Relaxed structures: ThOHCl

In ThOHCl, every Cl atom was replaced by F, Br or I. Each began in the structure of ThOHCl, and the atoms and the lattice relaxed within its symmetry.

ThOHCl (R-3m), relaxed in vdW-DF2 (VASP):
{"group": "R-3m", "cell": {"a": 4.017, "c": 30.884}, "sites": [["Cl", "6c", 0, 0, 0.2865], ["H", "6c", 0, 0, 0.4411], ["O", "6c", 0, 0, 0.1903], ["Th", "6c", 0, 0, 0.1133]]}

ThOHCl (R-3m), relaxed in LDA (VASP):
{"group": "R-3m", "cell": {"a": 3.871, "c": 29.57}, "sites": [["Cl", "6c", 0, 0, 0.2868], ["H", "6c", 0, 0, 0.4386], ["O", "6c", 0, 0, 0.1908], ["Th", "6c", 0, 0, 0.1125]]}

ThOHCl (R-3m), relaxed in HSE06+D3(BJ) (our DFT code):
{"group": "R-3m", "cell": {"a": 3.88, "c": 29.651}, "sites": [["Cl", "6c", 0, 0, 0.2872], ["H", "6c", 0, 0, 0.4393], ["O", "6c", 0, 0, 0.1907], ["Th", "6c", 0, 0, 0.1125]]}

ThOHF (R-3m), relaxed in rVV10 (our DFT code):
{"group": "R-3m", "cell": {"a": 3.881, "c": 24.217}, "sites": [["F", "6c", 0, 0, 0.2959], ["H", "6c", 0, 0, 0.4229], ["O", "6c", 0, 0, 0.1944], ["Th", "6c", 0, 0, 0.098]]}

ThOHF (R-3m), relaxed in LDA (VASP):
{"group": "R-3m", "cell": {"a": 3.801, "c": 23.591}, "sites": [["F", "6c", 0, 0, 0.2956], ["H", "6c", 0, 0, 0.4226], ["O", "6c", 0, 0, 0.1945], ["Th", "6c", 0, 0, 0.0976]]}

ThOHF (R-3m), relaxed in r2SCAN+D4 (our DFT code):
{"group": "R-3m", "cell": {"a": 3.841, "c": 24.263}, "sites": [["F", "6c", 0, 0, 0.294], ["H", "6c", 0, 0, 0.4242], ["O", "6c", 0, 0, 0.194], ["Th", "6c", 0, 0, 0.099]]}

ThOHF (R-3m), relaxed in HSE06+D3(BJ) (our DFT code):
{"group": "R-3m", "cell": {"a": 3.808, "c": 23.998}, "sites": [["F", "6c", 0, 0, 0.2946], ["H", "6c", 0, 0, 0.4238], ["O", "6c", 0, 0, 0.1942], ["Th", "6c", 0, 0, 0.0986]]}

ThOHBr (R-3m), relaxed in rVV10 (our DFT code):
{"group": "R-3m", "cell": {"a": 3.981, "c": 32.01}, "sites": [["Br", "6c", 0, 0, 0.2861], ["H", "6c", 0, 0, 0.4432], ["O", "6c", 0, 0, 0.1897], ["Th", "6c", 0, 0, 0.116]]}

ThOHBr (R-3m), relaxed in LDA (VASP):
{"group": "R-3m", "cell": {"a": 3.892, "c": 31.28}, "sites": [["Br", "6c", 0, 0, 0.2857], ["H", "6c", 0, 0, 0.4419], ["O", "6c", 0, 0, 0.1899], ["Th", "6c", 0, 0, 0.1158]]}

ThOHBr (R-3m), relaxed in r2SCAN+D4 (our DFT code):
{"group": "R-3m", "cell": {"a": 3.943, "c": 32.264}, "sites": [["Br", "6c", 0, 0, 0.2836], ["H", "6c", 0, 0, 0.4448], ["O", "6c", 0, 0, 0.1892], ["Th", "6c", 0, 0, 0.1171]]}

ThOHBr (R-3m), relaxed in HSE06+D3(BJ) (our DFT code):
{"group": "R-3m", "cell": {"a": 3.899, "c": 31.329}, "sites": [["Br", "6c", 0, 0, 0.286], ["H", "6c", 0, 0, 0.4425], ["O", "6c", 0, 0, 0.1898], ["Th", "6c", 0, 0, 0.1158]]}

ThOHI (R-3m), relaxed in rVV10 (our DFT code):
{"group": "R-3m", "cell": {"a": 4.031, "c": 34.507}, "sites": [["H", "6c", 0, 0, 0.4476], ["I", "6c", 0, 0, 0.2839], ["O", "6c", 0, 0, 0.1883], ["Th", "6c", 0, 0, 0.1203]]}

ThOHI (R-3m), relaxed in vdW-DF2 (VASP):
{"group": "R-3m", "cell": {"a": 4.109, "c": 35.625}, "sites": [["H", "6c", 0, 0, 0.4499], ["I", "6c", 0, 0, 0.282], ["O", "6c", 0, 0, 0.1877], ["Th", "6c", 0, 0, 0.1215]]}

ThOHI (R-3m), relaxed in LDA (VASP):
{"group": "R-3m", "cell": {"a": 3.934, "c": 33.701}, "sites": [["H", "6c", 0, 0, 0.4457], ["I", "6c", 0, 0, 0.2836], ["O", "6c", 0, 0, 0.1886], ["Th", "6c", 0, 0, 0.1199]]}

ThOHI (R-3m), relaxed in r2SCAN+D4 (our DFT code):
{"group": "R-3m", "cell": {"a": 3.996, "c": 34.717}, "sites": [["H", "6c", 0, 0, 0.449], ["I", "6c", 0, 0, 0.2816], ["O", "6c", 0, 0, 0.1878], ["Th", "6c", 0, 0, 0.1212]]}

ThOHI (R-3m), relaxed in HSE06+D3(BJ) (our DFT code):
{"group": "R-3m", "cell": {"a": 3.94, "c": 33.555}, "sites": [["H", "6c", 0, 0, 0.4462], ["I", "6c", 0, 0, 0.2844], ["O", "6c", 0, 0, 0.1886], ["Th", "6c", 0, 0, 0.1196]]}

ThOHBr (R-3m), held on the lattice of ThOHCl, relaxed in r2SCAN+D3(BJ) (our DFT code):
{"group": "R-3m", "cell": {"a": 3.915, "c": 30.321}, "sites": [["Br", "6c", 0, 0, 0.2894], ["H", "6c", 0, 0, 0.4413], ["O", "6c", 0, 0, 0.1904], ["Th", "6c", 0, 0, 0.1141]]}

ThOHBr (R-3m), held on the lattice of ThOHCl, relaxed in rVV10 (our DFT code):
{"group": "R-3m", "cell": {"a": 3.956, "c": 30.185}, "sites": [["Br", "6c", 0, 0, 0.291], ["H", "6c", 0, 0, 0.4401], ["O", "6c", 0, 0, 0.1908], ["Th", "6c", 0, 0, 0.1134]]}

ThOHBr (R-3m), held on the lattice of ThOHCl, relaxed in LDA (VASP):
{"group": "R-3m", "cell": {"a": 3.871, "c": 29.566}, "sites": [["Br", "6c", 0, 0, 0.2908], ["H", "6c", 0, 0, 0.4386], ["O", "6c", 0, 0, 0.191], ["Th", "6c", 0, 0, 0.1132]]}

ThOHBr (R-3m), held on the lattice of ThOHCl, relaxed in r2SCAN+D4 (our DFT code):
{"group": "R-3m", "cell": {"a": 3.918, "c": 30.522}, "sites": [["Br", "6c", 0, 0, 0.2888], ["H", "6c", 0, 0, 0.4417], ["O", "6c", 0, 0, 0.1903], ["Th", "6c", 0, 0, 0.1144]]}

ThOHBr (R-3m), held on the lattice of ThOHCl, relaxed in HSE06+D3(BJ) (our DFT code):
{"group": "R-3m", "cell": {"a": 3.88, "c": 29.651}, "sites": [["Br", "6c", 0, 0, 0.2906], ["H", "6c", 0, 0, 0.4396], ["O", "6c", 0, 0, 0.1909], ["Th", "6c", 0, 0, 0.1133]]}
